Relaxed structures from a DFT study of interstitial N in Ta2O5 (C2/c)

They can include metastable forms and reference structures, such as a clean host or a free molecule. Learned potentials proposed many of the starting structures, and made any amorphous part.

A periodic cell (NO120Ta48, charge -3), relaxed in r2SCAN:
169
Lattice="-12.8228 0 -0.0563 -3.7247 7.3006 -10.7666 -3.7247 -7.3006 -10.7666" pbc="T T T"
O -17.809 -0.371 -20.891
O -7.773 0.478 -20.206
O -10.568 -0.329 -19.558
O -13.085 0.284 -19.02
O -15.967 -0.287 -18.734
O -12.071 -2.075 -18.18
O -18.486 0.333 -18.214
Ta -10.234 -1.178 -17.618
Ta -16.656 1.219 -17.635
O -8.448 -0.49 -17.503
O -14.874 1.933 -17.535
Ta -6.686 -1.224 -17.394
Ta -13.092 1.245 -17.449
O -17.661 -2.095 -16.889
O -11.219 0.374 -16.876
O -17.67 2.777 -16.911
O -7.329 -2.702 -16.275
O -13.682 -0.247 -16.338
O -7.324 2.126 -16.316
O -10.243 -2.149 -16.05
O -16.699 0.305 -16.049
O -10.236 2.707 -16.02
O -12.749 -2.774 -15.495
O -6.313 -0.359 -15.454
O -12.736 2.092 -15.496
O -15.486 -1.801 -15.111
Ta -17.31 3.649 -14.975
Ta -10.898 -3.675 -14.923
Ta -17.302 -1.255 -14.936
Ta -10.888 1.195 -14.916
O -15.541 2.931 -14.865
O -9.119 -4.356 -14.848
Ta -13.731 -1.219 -14.758
O -9.11 0.494 -14.822
Ta -13.756 3.627 -14.757
Ta -7.316 -3.705 -14.69
Ta -7.328 1.196 -14.732
O -11.893 -0.338 -14.182
O -5.498 2.084 -14.152
O -11.932 4.521 -14.178
O -5.55 -2.747 -14.119
O -14.424 0.281 -13.653
O -14.283 -4.667 -13.592
O -8.049 -2.154 -13.626
O -8.011 2.696 -13.621
O -14.444 5.122 -13.639
O -10.911 -2.701 -13.356
O -17.279 -0.289 -13.359
O -17.319 4.6 -13.397
O -4.613 -5.2 -13.257
O -10.893 2.163 -13.349
O -16.07 -3.172 -13.236
O -7.072 -4.507 -12.8
O -13.427 -2.057 -12.806
O -6.983 0.339 -12.786
O -13.409 2.778 -12.812
O -7.01 5.202 -12.797
Ta -11.59 -6.042 -12.229
Ta -11.573 -1.222 -12.215
O -9.793 -0.498 -12.156
Ta -5.156 1.231 -12.201
O -16.214 1.957 -12.179
Ta -11.589 3.649 -12.223
Ta -5.173 6.104 -12.223
Ta -8.002 -6.026 -12.073
O -9.8 -5.372 -12.14
Ta -4.848 -3.438 -12.142
Ta -8.02 -1.211 -12.062
Ta -14.445 1.213 -12.054
O -9.802 4.37 -12.149
Ta -14.43 6.098 -12.075
Ta -14.578 -3.519 -12.003
Ta -8.034 3.67 -12.05
O -12.556 -4.527 -11.482
O -12.582 0.338 -11.497
O -6.18 2.767 -11.469
O -12.595 5.198 -11.484
O -6.14 -2.051 -11.442
O -15.074 -5.179 -10.989
N -16.138 -2.662 -11.015
O -15.109 4.593 -10.959
O -8.668 -2.699 -10.93
O -15.103 -0.185 -10.931
O -8.701 2.179 -10.932
O -8.692 7.04 -10.934
O -11.585 -7.039 -10.661
O -5.133 -4.624 -10.675
O -11.474 -2.19 -10.663
O -11.572 2.691 -10.665
O -5.169 5.127 -10.658
O -5.15 0.273 -10.618
O -7.672 -5.205 -10.107
O -13.897 -2.796 -10.118
O -7.741 -0.312 -10.11
O -14.068 2.115 -10.126
O -7.67 4.529 -10.119
Ta -5.804 -6.038 -9.571
Ta -12.2 -3.713 -9.556
Ta -15.312 -1.51 -9.605
Ta -5.915 -1.199 -9.498
O -10.485 0.504 -9.458
Ta -12.288 1.159 -9.533
Ta -5.837 3.633 -9.524
O -10.452 5.371 -9.456
Ta -12.229 6.058 -9.548
Ta -15.1 -6.116 -9.405
O -10.417 -4.424 -9.446
Ta -8.678 -3.656 -9.351
O -4.059 2.927 -9.434
Ta -15.102 3.635 -9.384
Ta -8.664 6.095 -9.373
Ta -8.725 1.22 -9.349
O -4.297 -1.845 -8.923
O -13.253 -5.238 -8.812
O -6.883 -2.775 -8.758
O -13.233 -0.374 -8.833
O -6.88 2.128 -8.78
O -13.266 4.52 -8.805
O -2.941 0.206 -8.29
O -9.389 2.746 -8.264
O -2.962 -4.606 -8.245
O -9.369 -2.161 -8.23
O -2.958 5.128 -8.21
O -5.834 -5.109 -7.969
O -12.216 -2.745 -7.979
O -12.261 2.147 -7.968
O -5.827 4.611 -7.964
O -6.024 -0.206 -7.927
O -14.777 -2.142 -7.542
O -14.763 2.762 -7.461
O -8.342 -4.515 -7.407
O -8.432 0.4 -7.396
Ta -12.962 -1.209 -6.953
Ta -12.93 3.646 -6.855
Ta -6.515 -3.625 -6.822
O -11.18 -0.515 -6.779
Ta -2.931 1.144 -6.752
Ta -6.502 1.272 -6.811
O -4.719 1.914 -6.771
O -11.162 4.369 -6.792
Ta -2.952 -3.641 -6.665
Ta -9.391 -1.167 -6.661
Ta -9.382 3.676 -6.676
O -4.736 -2.969 -6.644
O -13.954 0.326 -6.154
O -7.529 -2.08 -6.105
O -7.539 2.82 -6.104
O -10.042 -2.704 -5.554
O -3.64 -0.297 -5.565
O -10.036 2.181 -5.567
O -12.967 -2.175 -5.349
O -12.943 2.709 -5.271
O -6.523 0.3 -5.244
O -2.626 -2.795 -4.721
O -9.028 -0.356 -4.734
O -2.624 2.071 -4.713
O -5.427 -1.931 -4.065
Ta -7.218 -1.206 -4.144
O -11.848 0.51 -4.079
Ta -13.641 1.22 -4.131
Ta -3.654 -1.237 -3.983
Ta -10.088 1.253 -3.953
O -1.803 -0.381 -3.401
O -8.121 2.062 -3.433
O -4.293 0.262 -2.859
O -7.175 -0.286 -2.562
O -9.669 0.3 -2.044
O -12.488 -0.505 -1.406
O -2.465 0.334 -0.711

A periodic cell (NO50Ta20, charge -1), relaxed in r2SCAN:
71
Lattice="6.4114 -7.3006 0.0282 -7.7548 -2.4335 5.341 -5.068 -7.3006 -5.3974" pbc="T T T"
Ta -0.774 -13.407 -4.112
O -5.426 -6.824 -3.99
Ta -3.659 -6.058 -3.951
Ta -3.634 -10.965 -3.927
O -1.794 -14.957 -3.372
O -1.81 -10.048 -3.372
O -4.328 -9.443 -2.857
O 2.05 -11.906 -2.766
O -0.764 -12.359 -2.588
O -7.205 -10.019 -2.565
O -0.774 -7.546 -2.548
O -3.318 -11.752 -2
O 3.099 -9.398 -1.979
O -3.293 -6.956 -1.982
Ta -7.863 -8.53 -1.454
Ta -1.465 -10.921 -1.39
O -6.069 -7.833 -1.353
Ta -1.452 -6.046 -1.427
O -6.072 -12.684 -1.35
O 0.313 -10.195 -1.317
Ta -4.303 -8.487 -1.281
O 0.333 -5.369 -1.308
Ta -4.267 -13.388 -1.241
Ta 2.075 -10.919 -1.218
Ta 2.118 -6.072 -1.226
O -1.906 -13.775 -0.973
O -8.884 -11.829 -0.711
O -2.465 -9.357 -0.694
O 3.943 -6.975 -0.654
O -2.49 -4.522 -0.646
N -9.292 -7.385 -0.407
O -5.232 -14.831 -0.115
O -4.959 -10.011 -0.149
O 1.427 -7.585 -0.129
O -5.002 -5.133 -0.129
O 1.434 -2.695 -0.106
O -7.9 -14.345 0.102
O -7.759 -9.543 0.097
O -1.457 -2.176 0.149
O -1.475 -7.026 0.159
O -1.44 -11.717 0.27
O -10.354 -10.021 0.628
O -3.947 -12.49 0.662
O -3.981 -7.651 0.694
O 2.428 -5.222 0.718
O -3.968 -2.783 0.681
Ta -8.531 -6.11 1.15
Ta -8.525 -10.962 1.232
O -6.758 -11.704 1.347
Ta -2.13 -8.528 1.259
O -6.774 -6.837 1.325
Ta -2.117 -3.682 1.254
Ta -4.994 -10.961 1.419
O -0.349 -9.223 1.373
Ta 1.432 -8.541 1.446
Ta -4.997 -6.113 1.432
O -0.346 -4.381 1.361
O -3.152 -10.077 2.009
O -3.153 -5.219 2.01
O -9.623 -7.599 2.095
O -5.663 -9.468 2.536
O 0.793 -7.032 2.575
O -5.681 -4.631 2.554
O -2.133 -7.565 2.829
O -8.569 -5.174 2.796
O -4.631 -2.151 3.31
O -4.644 -6.966 3.363
Ta -2.782 -10.987 3.913
Ta -2.773 -6.055 3.946
O -1.024 -10.235 4.039
Ta -5.66 -3.638 4.111

A periodic cell (NO50Ta20, charge +3), relaxed in r2SCAN:
71
Lattice="6.4114 -7.3006 0.0282 -7.7548 -2.4335 5.341 -5.068 -7.3006 -5.3974" pbc="T T T"
Ta -0.688 -13.461 -4.081
O -5.346 -6.83 -3.999
Ta -3.725 -10.82 -3.867
Ta -3.557 -6.109 -3.949
O -1.783 -14.955 -3.361
O -1.784 -10.003 -3.333
O -4.345 -9.347 -2.854
O 2.181 -11.921 -2.783
O -0.766 -12.436 -2.55
O -0.236 -7.458 -2.575
O -7.194 -9.991 -2.519
N 0.931 -6.992 -2.396
O -3.308 -11.806 -2.013
O 3.001 -9.301 -2.039
O -3.127 -7.008 -2.009
O -6.075 -12.725 -1.358
Ta -1.472 -10.975 -1.436
O 0.284 -10.186 -1.371
Ta -7.86 -8.484 -1.436
Ta -4.293 -13.419 -1.326
Ta 2.019 -10.895 -1.252
O -6.084 -7.759 -1.319
Ta -1.538 -5.897 -1.321
Ta -4.322 -8.448 -1.209
O 0.252 -5.159 -1.136
Ta 2.049 -5.847 -0.907
O -8.844 -11.883 -0.784
O -2.454 -14.25 -0.681
O -2.464 -9.401 -0.687
O 3.858 -6.915 -0.659
O -2.505 -4.463 -0.637
O -4.923 -10.08 -0.257
O -4.932 -14.923 -0.167
O -5.001 -5.122 -0.171
O 1.443 -7.546 -0.079
O 1.453 -2.668 -0.115
O -7.898 -14.374 0.11
O -7.858 -9.478 0.126
O -1.448 -7.045 0.131
O -1.525 -2.132 0.137
O -1.453 -11.911 0.158
O -3.953 -12.629 0.632
O -10.315 -10.109 0.638
O -3.969 -7.639 0.659
O -3.988 -2.798 0.664
O 2.392 -5.156 0.806
Ta -8.518 -11.16 0.919
Ta -2.098 -8.594 1.178
Ta -8.462 -6.129 1.234
O -6.747 -11.73 1.261
Ta -4.884 -11.14 1.255
O -0.347 -9.297 1.329
Ta -2.154 -3.625 1.314
O -6.728 -6.844 1.375
Ta -4.966 -6.06 1.417
O -0.378 -4.317 1.396
Ta 1.428 -8.575 1.461
O -3.284 -10.065 1.951
O -9.457 -7.721 2.014
O -3.139 -5.235 2.004
O -5.949 -9.429 2.052
O 0.737 -7.054 2.511
O -5.675 -4.599 2.535
O -2.107 -7.666 2.808
O -8.636 -5.118 2.772
O -4.669 -7.014 3.348
O -4.653 -2.092 3.371
Ta -2.906 -10.924 3.928
Ta -2.73 -6.219 3.868
O -1.111 -10.213 3.987
Ta -5.772 -3.589 4.073

A periodic cell (NO50Ta20, atomic moments summing to 0.8 μB), relaxed in r2SCAN:
71
Lattice="6.4114 -7.3006 0.0282 -7.7548 -2.4335 5.341 -5.068 -7.3006 -5.3974" pbc="T T T"
Ta -0.803 -13.412 -4.122
O -5.447 -6.843 -4.073
Ta -3.605 -10.945 -3.975
Ta -3.675 -6.131 -3.98
O -1.856 -14.898 -3.387
O -1.833 -10.097 -3.399
O 2.064 -11.918 -2.86
N -7.183 -9.837 -2.864
O -4.343 -9.482 -2.846
O -0.781 -12.433 -2.561
O -0.787 -7.69 -2.489
O -3.301 -11.843 -2.027
O 3.105 -9.407 -2.019
O -3.304 -6.972 -2.039
O -6.921 -10.389 -1.684
Ta -7.848 -8.534 -1.451
Ta -1.421 -6.171 -1.518
O -6.073 -12.77 -1.35
Ta -1.488 -10.949 -1.449
O 0.291 -10.218 -1.384
O -6.092 -7.782 -1.356
O 0.317 -5.385 -1.383
Ta -4.284 -13.422 -1.308
Ta 2.041 -10.924 -1.304
Ta -4.317 -8.499 -1.281
Ta 2.104 -6.073 -1.269
O -2.475 -4.551 -0.818
O -2.465 -14.258 -0.709
O -8.906 -11.84 -0.709
O -2.468 -9.376 -0.71
O 3.936 -6.969 -0.683
O -4.958 -14.928 -0.185
O 1.43 -7.587 -0.157
O -4.967 -5.137 -0.184
O 1.404 -2.737 -0.174
O -4.929 -9.999 -0.147
O -7.886 -14.345 0.1
O -1.471 -11.907 0.12
O -1.484 -6.99 0.147
O -1.443 -2.232 0.05
O -8.015 -9.335 0.292
O -10.442 -10.138 0.641
O -3.966 -2.809 0.596
O -3.973 -12.545 0.664
O -3.972 -7.64 0.659
O 2.429 -5.216 0.672
Ta -2.079 -3.877 0.989
Ta -8.53 -10.942 1.164
Ta -2.115 -8.539 1.23
Ta -8.56 -6.13 1.202
O -6.766 -11.672 1.253
O -0.342 -9.24 1.314
O -6.766 -6.81 1.292
Ta -4.979 -10.993 1.394
Ta 1.462 -8.569 1.395
Ta -5.009 -6.109 1.388
O -0.332 -4.426 1.351
O -3.136 -10.088 1.968
O -9.564 -7.683 1.952
O -3.122 -5.2 1.988
O -5.653 -9.489 2.514
O 0.738 -7.088 2.535
O -5.65 -4.609 2.508
O -2.151 -7.589 2.81
O -8.544 -5.142 2.757
O -4.644 -6.962 3.329
O -4.598 -2.135 3.344
Ta -2.795 -10.932 3.899
Ta -2.791 -6.089 3.93
O -1.02 -10.228 4.002
Ta -5.665 -3.644 4.082

A periodic cell (NO50Ta20, charge +2, atomic moments summing to 0.8 μB), relaxed in r2SCAN:
71
Lattice="6.4114 -7.3006 0.0282 -7.7548 -2.4335 5.341 -5.068 -7.3006 -5.3974" pbc="T T T"
Ta -0.795 -13.428 -4.079
O -5.41 -6.768 -3.974
Ta -3.628 -6.071 -3.952
Ta -3.669 -11.013 -3.946
O -1.815 -14.977 -3.361
O -1.8 -10.08 -3.364
O -4.303 -9.465 -2.885
O 2.184 -11.788 -2.826
O -7.251 -10.055 -2.562
O -0.844 -12.427 -2.528
O -0.804 -7.572 -2.487
O -3.3 -11.795 -1.995
O 3.149 -9.236 -2
O -3.314 -6.934 -2.004
Ta -1.465 -10.898 -1.427
Ta -7.894 -8.54 -1.426
O -6.104 -7.958 -1.385
Ta -1.465 -6.064 -1.427
Ta -4.254 -13.367 -1.253
O -6.029 -12.616 -1.289
Ta 2.207 -10.694 -1.334
O 0.345 -10.262 -1.314
Ta -4.281 -8.528 -1.316
O 0.31 -5.368 -1.285
Ta 2.023 -6.216 -1.123
O -5.459 -5.793 -1.126
O -2.453 -14.246 -0.673
O -8.86 -11.824 -0.679
O -2.473 -9.351 -0.67
O -2.63 -4.552 -0.676
O 3.944 -6.953 -0.619
O -4.968 -14.858 -0.156
O -4.959 -10.011 -0.206
N -5.089 -5.19 -0.193
O 1.389 -7.696 -0.126
O 1.435 -2.745 -0.13
O -1.431 -11.883 0.141
O -1.506 -2.2 0.119
O -7.849 -14.326 0.182
O -7.882 -9.468 0.161
O -1.485 -6.991 0.17
O -3.936 -12.479 0.704
O -10.377 -10.071 0.671
O -4.017 -7.598 0.687
O 2.416 -5.266 0.741
O -4.019 -2.824 0.669
Ta -8.541 -6.06 1.25
Ta -8.529 -10.973 1.273
Ta -2.125 -8.488 1.28
O -6.732 -6.769 1.334
O -0.382 -4.388 1.348
Ta -2.169 -3.693 1.272
O -6.733 -11.633 1.381
Ta -4.962 -10.893 1.38
O -0.379 -9.24 1.402
Ta 1.403 -8.586 1.537
Ta -4.965 -6.311 1.823
O -3.131 -10.033 2.017
O -9.528 -7.625 1.988
O -3.195 -5.248 2.039
O -5.639 -9.395 2.526
O -5.653 -4.606 2.543
O 0.756 -7.025 2.564
O -8.535 -5.094 2.819
O -2.156 -7.529 2.863
O -4.652 -2.109 3.375
O -4.662 -6.998 3.537
Ta -2.718 -10.876 3.975
Ta -2.687 -6.037 4.044
O -0.971 -10.185 4.111
Ta -5.636 -3.679 4.16

A periodic cell (NO50Ta20, charge +3), relaxed in r2SCAN:
71
Lattice="6.4114 -7.3006 0.0282 -7.7548 -2.4335 5.341 -5.068 -7.3006 -5.3974" pbc="T T T"
Ta -0.831 -13.519 -4.388
O -5.479 -6.801 -4.051
Ta -3.707 -10.994 -3.992
Ta -3.705 -6.101 -3.973
O -1.717 -10.1 -3.507
O -1.801 -14.894 -3.352
O 2.085 -11.905 -2.801
O -4.172 -9.501 -2.793
O -7.225 -10.056 -2.568
O -0.856 -7.683 -2.474
O -0.706 -12.476 -2.312
O -3.175 -11.789 -2.03
O 3.135 -9.411 -2.007
O -3.332 -6.94 -1.995
Ta -1.554 -10.496 -1.669
Ta -7.907 -8.556 -1.552
O -6.106 -7.892 -1.489
O 0.285 -10.213 -1.36
Ta -1.529 -6.148 -1.364
O 0.245 -5.365 -1.404
Ta -4.297 -13.326 -1.289
O -6.083 -12.631 -1.328
Ta 1.993 -6.032 -1.292
N -0.695 -12.969 -1.152
Ta 2.094 -10.924 -1.239
Ta -4.368 -8.479 -1.242
O -2.521 -14.295 -0.694
O -8.876 -11.757 -0.712
O 3.971 -6.983 -0.691
O -2.494 -4.535 -0.696
O -2.459 -9.31 -0.584
O -1.205 -12.098 -0.307
O -4.952 -10.013 -0.162
O -4.984 -14.804 -0.125
O 1.439 -7.547 -0.145
O -4.96 -5.127 -0.141
O 1.412 -2.705 -0.144
O -1.458 -2.192 0.126
O -7.902 -14.274 0.211
O -7.832 -9.343 0.156
O -1.472 -6.994 0.249
O -3.814 -12.46 0.641
O -10.388 -10.049 0.643
O -3.983 -7.653 0.699
O 2.436 -5.227 0.701
O -3.981 -2.76 0.671
Ta -8.476 -10.831 1.149
Ta -8.613 -6.28 1.236
Ta -2.17 -3.697 1.23
O -6.75 -11.649 1.292
O -6.772 -6.786 1.277
O -0.379 -4.397 1.335
Ta -4.973 -10.963 1.417
O -0.386 -9.225 1.351
Ta -2.163 -8.48 1.389
Ta 1.37 -8.521 1.424
Ta -4.993 -6.09 1.455
O -3.142 -10.071 2.021
O -9.566 -7.704 1.994
O -3.144 -5.232 2.031
O -5.661 -9.469 2.509
O -5.667 -4.587 2.534
O 0.755 -7 2.55
O -8.472 -5.15 2.706
O -2.128 -7.567 2.968
O -4.657 -2.075 3.334
O -4.66 -6.95 3.391
Ta -2.742 -11.054 3.874
O -1.035 -10.21 4.04
Ta -2.794 -6.018 4.001
Ta -5.683 -3.623 4.106

A periodic cell (NO50Ta20, charge +3), relaxed in HSE06:
71
Lattice="6.4114 -7.3006 0.0282 -7.7548 -2.4335 5.341 -5.068 -7.3006 -5.3974" pbc="T T T"
Ta -0.75 -13.409 -4.134
Ta -3.528 -10.882 -4.027
O -5.35 -6.818 -4.034
Ta -3.518 -6.544 -3.722
O -1.793 -14.911 -3.354
O -1.734 -10.082 -3.4
O 2.033 -11.874 -3.058
O -4.207 -9.374 -2.895
O -0.751 -12.417 -2.593
O -7.176 -9.988 -2.592
O -0.894 -7.523 -2.623
O -3.253 -11.767 -2.056
O 3.143 -9.451 -2.021
O -3.351 -6.95 -1.906
Ta -7.855 -8.511 -1.484
Ta -1.358 -10.933 -1.428
O -6.078 -7.849 -1.35
Ta -1.355 -6.038 -1.415
Ta -4.203 -13.172 -1.288
O -6.046 -12.702 -1.335
O 0.414 -10.251 -1.335
O 0.384 -5.363 -1.335
Ta -4.353 -8.651 -1.196
Ta 2.178 -6.042 -1.223
Ta 2.178 -10.808 -0.962
O -2.606 -14.31 -0.665
O -8.837 -11.824 -0.749
O -2.434 -9.432 -0.69
O 3.984 -6.985 -0.663
O -2.438 -4.511 -0.693
O -4.981 -10.12 -0.191
O -4.908 -5.181 -0.239
O 1.486 -2.729 -0.226
O 1.47 -7.531 -0.104
O -7.867 -14.361 0.058
O -1.432 -11.972 0.07
O -7.89 -9.461 0.083
O -1.432 -7.038 0.114
O -1.451 -2.2 0.117
O -5.22 -14.647 0.312
O -10.368 -10.152 0.535
O -3.953 -7.705 0.645
O -3.89 -12.47 0.656
O 2.498 -5.192 0.69
O -3.977 -2.74 0.683
N -5.729 -13.824 1.137
Ta -8.448 -10.983 1.183
Ta -2.077 -8.536 1.224
Ta -8.529 -6.137 1.22
O -0.313 -9.224 1.333
O -6.742 -6.808 1.267
Ta -4.961 -6.148 1.348
Ta -1.985 -3.704 1.288
O -6.713 -11.559 1.419
O -0.241 -4.345 1.4
Ta -4.91 -10.914 1.507
Ta 1.392 -8.395 1.507
O -3.102 -10.087 2.011
O -9.651 -7.677 1.986
O -3.088 -5.21 1.958
O -5.611 -4.613 2.403
O -5.588 -9.432 2.539
O 0.731 -7.012 2.648
O -2.099 -7.568 2.783
O -8.525 -5.161 2.762
O -4.608 -6.946 3.305
O -4.618 -2.099 3.314
Ta -2.708 -10.949 3.939
Ta -2.758 -6.084 3.881
O -0.953 -10.274 4.016
Ta -5.582 -3.692 3.962

A periodic cell (NO50Ta20, charge +2, net moment 1 μB), relaxed in HSE06:
71
Lattice="6.4114 -7.3006 0.0282 -7.7548 -2.4335 5.341 -5.068 -7.3006 -5.3974" pbc="T T T"
Ta -0.803 -13.635 -4.505
O -5.423 -6.82 -4.171
Ta -3.582 -11.006 -3.958
Ta -3.612 -6.128 -3.994
O -1.758 -14.927 -3.393
O -1.719 -10.164 -3.347
O -4.219 -9.531 -2.792
O 2.013 -11.97 -2.748
O -7.186 -10.028 -2.624
O -0.813 -7.597 -2.557
O -0.547 -12.543 -2.536
N 0.455 -12.949 -2.033
O -3.15 -11.886 -2.037
O 3.15 -9.443 -2.035
O -3.319 -6.975 -2.022
Ta -7.898 -8.604 -1.494
Ta -1.539 -10.797 -1.36
O -6.115 -7.899 -1.377
Ta -1.519 -6.113 -1.436
O 0.268 -5.376 -1.409
Ta -4.295 -13.378 -1.271
O -6.058 -12.684 -1.349
O 0.316 -10.294 -1.339
Ta -4.348 -8.514 -1.267
Ta 1.999 -6.053 -1.322
Ta 2.117 -10.884 -1.186
O 3.98 -7.045 -0.796
O -2.444 -14.302 -0.713
O -8.86 -11.838 -0.692
O -2.462 -4.531 -0.699
O -2.45 -9.348 -0.642
O -4.944 -14.877 -0.165
O -4.93 -10.034 -0.166
O 1.471 -7.55 -0.146
O 1.484 -2.725 -0.096
O -4.876 -5.06 -0.021
O -7.87 -14.359 0.122
O -1.449 -11.943 0.072
O -7.886 -9.504 0.098
O -1.478 -7.022 0.144
O -1.435 -2.208 0.085
O -3.933 -12.53 0.636
O -10.384 -10.096 0.647
O -3.94 -2.738 0.645
O -3.953 -7.667 0.671
O 2.497 -5.265 0.657
Ta -8.491 -6.196 1.122
Ta -8.496 -11.001 1.234
Ta -2.076 -3.713 1.225
O -6.733 -11.674 1.321
O -0.35 -9.199 1.313
Ta -2.136 -8.501 1.315
O -6.721 -6.826 1.266
Ta -4.948 -10.991 1.394
Ta 1.41 -8.518 1.42
O -0.3 -4.373 1.355
Ta -4.943 -6.114 1.459
O -9.596 -7.653 1.936
O -3.107 -10.109 1.977
O -3.093 -5.23 2.032
O -5.644 -9.498 2.506
O 0.797 -7.039 2.56
O -5.63 -4.653 2.582
O -8.475 -5.232 2.728
O -2.111 -7.576 2.873
O -4.632 -2.114 3.318
O -4.625 -6.99 3.366
Ta -2.693 -11.115 3.818
O -0.99 -10.285 3.995
Ta -2.772 -6.059 3.97
Ta -5.634 -3.657 4.109

A periodic cell (NO50Ta20, charge +1), relaxed in HSE06:
71
Lattice="6.4114 -7.3006 0.0282 -7.7548 -2.4335 5.341 -5.068 -7.3006 -5.3974" pbc="T T T"
Ta -0.794 -13.474 -4.099
O -5.41 -6.842 -3.999
Ta -3.623 -10.949 -3.937
Ta -3.685 -6.077 -3.876
O -1.756 -14.907 -3.336
O -1.806 -10.054 -3.338
O -4.305 -9.49 -2.815
O -0.761 -12.373 -2.63
O 2.099 -11.979 -2.585
O -7.197 -9.963 -2.584
O -0.786 -7.515 -2.558
O -3.32 -11.871 -2.016
O 3.115 -9.371 -1.987
O -3.304 -6.97 -2.04
O -6.115 -12.574 -1.568
Ta -1.447 -10.938 -1.444
Ta -7.87 -8.507 -1.42
Ta -1.457 -6.027 -1.427
O 0.3 -10.218 -1.302
Ta -4.323 -8.511 -1.261
O -6.095 -7.809 -1.336
O 0.337 -5.369 -1.322
Ta -4.38 -13.34 -1.231
Ta 2.088 -10.882 -1.157
Ta 2.114 -6.053 -1.223
O -2.538 -14.29 -0.663
O -8.856 -11.879 -0.679
O -2.481 -9.402 -0.692
O 4.006 -6.898 -0.652
O -2.455 -4.494 -0.648
O -5.069 -15.222 -0.474
O -4.977 -9.995 -0.13
O 1.504 -7.507 -0.068
O -5.002 -5.077 -0.06
O 1.447 -2.681 -0.091
O -7.262 -14.378 0.001
O -1.467 -11.93 0.102
O -7.868 -9.48 0.113
O -1.475 -7.027 0.094
O -1.456 -2.11 0.125
N -5.887 -14.296 0.286
O -10.366 -10.076 0.641
O -3.971 -12.504 0.651
O -3.975 -7.625 0.655
O 2.621 -5.12 0.652
O -3.953 -2.728 0.704
Ta -2.146 -8.526 1.219
Ta -8.563 -6.085 1.204
Ta -2.079 -3.579 1.225
O -6.767 -11.639 1.336
Ta -8.564 -10.941 1.255
O -0.352 -9.201 1.325
O -6.792 -6.808 1.319
O -0.323 -4.327 1.303
Ta -5.011 -10.948 1.436
Ta -5.039 -6.114 1.423
Ta 1.386 -8.501 1.492
O -9.62 -7.613 1.947
O -3.141 -10.063 1.997
O -3.117 -5.173 1.985
O -5.629 -9.45 2.56
O 0.794 -7 2.571
O -5.614 -4.639 2.6
O -2.13 -7.54 2.753
O -8.565 -5.131 2.77
O -4.629 -2.089 3.344
O -4.585 -6.952 3.363
Ta -2.801 -5.953 3.746
Ta -2.799 -10.919 3.893
O -1.017 -10.279 3.985
Ta -5.658 -3.623 4.132

A periodic cell (NO50Ta20, net moment 1 μB), relaxed in HSE06:
71
Lattice="6.4114 -7.3006 0.0282 -7.7548 -2.4335 5.341 -5.068 -7.3006 -5.3974" pbc="T T T"
N 1.124 -13.931 -4.133
Ta -0.836 -13.394 -4.131
Ta -3.634 -10.938 -3.962
Ta -3.383 -5.968 -3.972
O -5.975 -7.647 -3.838
O -1.767 -10.065 -3.385
O -1.965 -14.911 -3.296
O 2.188 -11.881 -2.812
O -4.248 -9.474 -2.798
O -0.777 -12.453 -2.557
O -7.196 -9.945 -2.63
O -0.773 -7.555 -2.573
O -3.257 -11.816 -2.037
O 3.13 -9.39 -2.012
O -3.252 -6.945 -2.019
Ta -1.419 -10.9 -1.48
Ta -7.853 -8.471 -1.477
O -6.083 -12.653 -1.362
O 0.358 -10.244 -1.377
Ta -1.412 -6.087 -1.396
Ta -4.307 -13.323 -1.319
Ta -4.275 -8.473 -1.259
O -6.067 -7.821 -1.298
Ta 2.12 -6.069 -1.259
O 0.351 -5.377 -1.319
Ta 2.136 -10.929 -1.243
O -2.45 -14.23 -0.686
O -8.88 -11.807 -0.724
O -2.432 -9.38 -0.689
O 3.941 -6.964 -0.663
O -2.456 -4.556 -0.69
O -4.912 -14.822 -0.174
O -4.954 -5.121 -0.156
O -4.93 -9.986 -0.147
O 1.445 -7.564 -0.121
O 1.447 -2.673 -0.11
O -1.476 -2.255 0.031
O -7.903 -14.293 0.092
O -1.411 -11.857 0.098
O -7.877 -9.459 0.075
O -1.419 -7.039 0.155
O -10.342 -10.051 0.631
O -3.937 -12.485 0.656
O -3.935 -7.624 0.663
O 2.446 -5.194 0.688
O -3.962 -2.765 0.655
Ta -8.509 -10.949 1.202
Ta -8.463 -6.023 1.165
Ta -2.119 -3.661 1.245
O -6.742 -11.642 1.29
Ta -2.105 -8.533 1.271
O -6.722 -6.763 1.305
Ta -4.966 -10.962 1.396
O -0.352 -9.232 1.373
Ta 1.433 -8.514 1.443
Ta -4.949 -6.077 1.409
O -0.336 -4.332 1.362
O -3.137 -10.061 1.997
O -9.428 -7.608 1.984
O -3.13 -5.191 1.988
O -5.636 -9.472 2.533
O -5.63 -4.597 2.542
O 0.683 -7.021 2.562
O -8.509 -5.086 2.735
O -2.135 -7.553 2.816
O -4.629 -6.957 3.341
O -4.644 -2.091 3.364
Ta -2.789 -10.941 3.907
Ta -2.794 -6.062 3.947
O -1.022 -10.247 4.055
Ta -5.645 -3.617 4.09
